Relaxed surfaces of Sr3Ca2Ge2N6 (C2/m)

Miller indices refer to the conventional cell with roughly a = 6.5 Å, b = 10.5 Å, c = 12.6 Å, beta = 99.5°. A slab's termination, or an adsorbate's site, needn't be the most stable one. Unless it was free, the lattice is the bulk crystal's, which may come from another functional.

A (11-2) slab (12 Ca, 12 Ge, 36 N and 18 Sr atoms), relaxed in r2SCAN:
78
Lattice="6.193 0 0 -0.4723 15.4877 0 0 0 27.6617" pbc="T T F"
Sr 3.051 7.559 7.795
Sr 0.403 0.001 8.181
Sr 1.527 4.121 8.16
N 4.21 5.222 8.221
Ca 3.915 12.043 8.225
N 1.36 13.193 8.25
N 2.209 10.088 8.424
N 0.969 6.631 8.619
N 5.723 2.295 8.826
Ca 0.185 8.891 8.889
Ge 1.201 11.524 9.072
N 4.109 14.31 9.19
Ge 4.618 3.707 9.3
Ge 5.477 6.177 9.302
N 5.65 11.073 9.6
Ge 2.364 13.911 9.701
N 4.551 7.684 9.886
N 3.019 3.223 10.107
Ca 4.032 0.977 10.188
N 1.395 15.353 10.373
N 5.701 4.81 10.626
Sr 3.504 9.79 10.63
Ca 5.78 13.459 10.557
N 2.192 12.235 10.702
Sr 2.388 5.997 10.781
Sr 0.926 2.354 11.018
Sr 0.364 10.847 12.213
Sr 5.233 7.233 12.412
Sr 4.07 3.537 12.526
N 1.747 8.422 12.516
N 5.26 1.002 12.594
Ca 1.268 15.184 12.726
N 5.583 13.378 12.865
Ca 3.416 12.267 13.042
N 4.426 9.97 13.074
N 2.968 5.626 13.281
N 1.807 2.161 13.528
Ge 4.645 14.824 13.545
Ge 2.805 9.489 13.806
Ge 1.947 7.056 13.856
Ge 0.107 1.721 14.117
N 2.945 14.384 14.134
N 1.784 10.919 14.381
Ca 1.336 4.278 14.62
N 0.326 6.575 14.587
N 5.362 3.167 14.797
Ca 3.484 1.36 14.936
N 6.157 0.055 15.068
N 3.006 8.123 15.146
Sr 0.682 13.008 15.135
Sr 5.712 9.312 15.25
Sr 4.388 5.698 15.449
Sr 3.826 14.19 16.643
Sr 2.364 10.548 16.881
N 2.561 4.31 16.96
Sr 1.248 6.755 17.032
N 5.244 11.735 17.036
Ca 5.165 3.085 17.105
N 3.357 1.192 17.289
Ca 1.193 0.08 17.474
N 1.733 13.322 17.555
N 0.201 8.861 17.776
Ge 2.388 2.634 17.961
N 5.295 5.472 18.062
Ge 5.468 10.368 18.36
Ge 0.134 12.838 18.362
N 0.643 2.235 18.471
Ge 3.551 5.021 18.589
Ca 4.567 7.653 18.772
N 5.222 14.25 18.836
N 3.783 9.914 19.043
N 2.543 6.456 19.238
N 3.392 3.352 19.412
Ca 0.837 4.502 19.437
N 0.542 11.323 19.44
Sr 4.822 1.056 19.48
Sr 3.225 12.423 19.502
Sr 1.701 8.986 19.867

A (110) slab (8 Ca, 8 Ge, 24 N and 12 Sr atoms), relaxed in r2SCAN:
52
Lattice="6.193 0 0 -1.1345 12.5578 0 0 0 25.3268" pbc="T T F"
Sr 2.284 3.515 7.844
N 0.216 2.181 8.046
N 3.93 5.477 8.087
N 0.034 7.893 8.249
Ge 4.952 1.175 8.338
Ge 4.673 7.065 8.437
Sr 2.579 9.943 8.472
N 3.961 11.974 8.641
Ca 1.816 6.593 8.68
Sr 1.489 0.22 9.096
N 3.577 1.982 9.239
Ca 5.38 3.939 9.287
N 3.552 7.973 9.685
N 1.402 4.785 10.061
Ca -0.448 8.876 10.351
N 1.204 10.657 10.421
Sr 3.304 12.356 11.057
Ca 3.387 6.119 11.265
Sr 2.741 2.925 11.396
Ge 0.51 5.271 11.598
N 5.002 4.532 11.718
N 1.073 0.604 11.837
Ge 0.163 11.248 11.844
N 0.747 7.104 12.147
Sr 2.621 9.15 12.055
N 4.752 10.374 12.066
N 1.546 4.645 13.179
N 3.734 1.375 13.261
Sr 5.865 2.598 13.272
Ge 2.131 0.5 13.483
N 1.22 11.144 13.49
N 3.484 7.217 13.609
Ge 1.783 6.478 13.729
Sr -0.448 8.823 13.931
Ca 5.1 5.629 14.062
Sr 4.047 11.95 14.27
N 1.089 1.091 14.906
Ca 2.741 2.872 14.976
N 0.891 6.963 15.266
N 4.935 3.775 15.642
Ca 3.106 7.81 16.04
N 4.909 9.767 16.088
Sr 0.805 11.528 16.23
Ca 0.477 5.155 16.647
N 3.39 12.332 16.686
Sr 5.907 1.805 16.854
Ge 3.814 4.683 16.89
Ge 3.534 10.574 16.989
N 2.259 3.856 17.078
N 4.556 6.271 17.239
N 2.077 9.567 17.28
Sr 0.009 8.233 17.483

A (132) slab (16 Ca, 16 Ge, 48 N and 24 Sr atoms), relaxed in r2SCAN:
104
Lattice="11.1023 0 0 -2.2679 14.3613 0 0 0 25.1224" pbc="T T F"
Ge 5.974 9.016 7.901
Ca 0.117 9.896 7.951
N 4.594 7.915 8.1
Ge 1.737 1.666 8.179
Sr 2.608 5.957 8.218
N 0.477 0.45 8.29
N 7.626 8.29 8.409
Sr 7.613 13.058 8.417
N 7.714 0.14 8.474
Sr 6.289 5.896 8.485
Ca 9.559 6.423 8.516
N 0.656 7.692 8.48
Ca 4.013 12.415 8.499
Sr 6.315 2.4 8.555
N 8.261 4.376 8.569
N 1.98 11.207 8.645
Sr 9.733 2.356 8.725
N 1.517 3.417 8.685
N 6.175 10.676 8.699
N 3.443 1.303 8.822
Sr 0.269 13.062 8.795
N -1.699 11.082 8.855
N 4.505 4.335 9.025
Ca 2.859 9.131 9.147
Ge 8.033 9.958 9.286
Ge 3.294 3.097 9.541
Ge 7.522 0.05 10.295
Ge 0.541 7.485 10.307
Ca 5.792 8.39 10.64
N -0.85 6.38 10.842
N 2.255 6.697 10.921
N 4.005 13.168 10.854
Sr 8.239 4.417 11.019
N 7.196 1.771 11.121
Sr 0.808 4.348 11.131
N 7.869 9.697 11.134
Sr 0.834 0.779 11.166
Ca -1.093 10.883 11.202
N 6.991 14.066 11.224
N 3.014 2.944 11.342
Ca 4.256 5.151 11.316
N 6.412 6.304 11.295
Sr 2.29 11.486 11.31
N 0.164 13.061 11.265
Sr 4.426 0.68 11.425
N 0.785 9.037 11.421
Sr 5.987 11.549 11.377
N 10.158 2.68 11.546
N 3.898 9.394 11.469
Ca 8.58 7.57 11.904
Ge 8.895 1.423 12.028
Ge 2.511 8.291 11.991
Ge 6.323 6.07 13.132
Ge -0.06 12.938 13.095
Ca 0.254 6.792 13.218
N -1.324 11.681 13.576
Sr 2.848 2.813 13.745
N 4.937 4.968 13.654
N 8.049 5.325 13.702
Sr 4.409 13.682 13.698
Sr 6.544 2.875 13.812
N 2.422 8.057 13.827
Ca 4.579 9.211 13.807
N 5.821 11.417 13.781
N 1.844 0.296 13.898
N 8.671 1.3 13.857
Ca 9.928 3.478 13.92
N 0.965 4.664 13.988
Sr 8.026 10.013 13.991
N 1.639 12.591 14.001
Sr 8.001 13.582 13.957
Sr 0.595 9.944 14.104
N 6.579 7.664 14.202
N 4.829 1.193 14.269
N 9.684 7.981 14.28
Ca 3.042 5.971 14.482
Ge 8.294 6.877 14.815
Ge 1.312 14.311 14.828
Ge 5.54 11.264 15.582
Ge 0.802 4.403 15.836
Ca 5.976 5.23 15.976
N 4.329 10.027 16.097
Sr 8.565 1.299 16.328
N 10.533 3.279 16.267
N 5.391 13.058 16.3
N 2.66 3.685 16.423
N 7.317 10.944 16.437
Sr -0.898 12.005 16.397
N 6.854 3.155 16.478
Ca 4.821 1.946 16.623
N 8.179 6.669 16.643
Ca -0.725 7.939 16.606
Sr 2.545 8.465 16.638
N 0.573 9.985 16.553
Sr 2.519 11.962 16.567
N 1.121 14.221 16.649
Sr 1.221 1.303 16.706
N 1.209 6.071 16.713
N 8.357 13.911 16.832
Sr 6.227 8.404 16.905
Ge 7.097 12.695 16.943
N 4.24 6.446 17.023
Ca 8.717 4.466 17.172
Ge 2.86 5.345 17.221

A (001) slab (4 Ca, 4 Ge, 12 N and 6 Sr atoms), relaxed in r2SCAN:
26
Lattice="6.193 0 0 -2.7654 5.5413 0 0 0 27.8231" pbc="T T F"
Sr -1.236 4.97 8.068
N 1.223 1.637 8.9
Ge 1.969 3.263 8.9
N 0.892 4.619 9.421
N 3.67 3.399 9.493
Sr -0.427 2.703 10.583
Sr 2.862 0.959 10.793
Ca 2.723 4.42 11.487
N -1.304 4.999 12.433
N 5.02 1.049 12.454
N 1.56 2.538 12.777
Ge 0.549 0.888 13.142
Ca -1.03 3.212 13.844
Ca 3.323 0.495 13.979
Ge 1.744 2.819 14.681
N 0.733 1.17 15.047
N 3.466 2.658 15.369
N 0.831 4.25 15.39
Ca 2.997 4.829 16.336
Sr -0.569 2.748 17.03
Sr 2.72 1.004 17.24
N 4.816 0.308 18.33
N -1.365 4.63 18.402
Ge 0.324 0.444 18.923
N 1.071 2.07 18.923
Sr 0.764 4.278 19.756
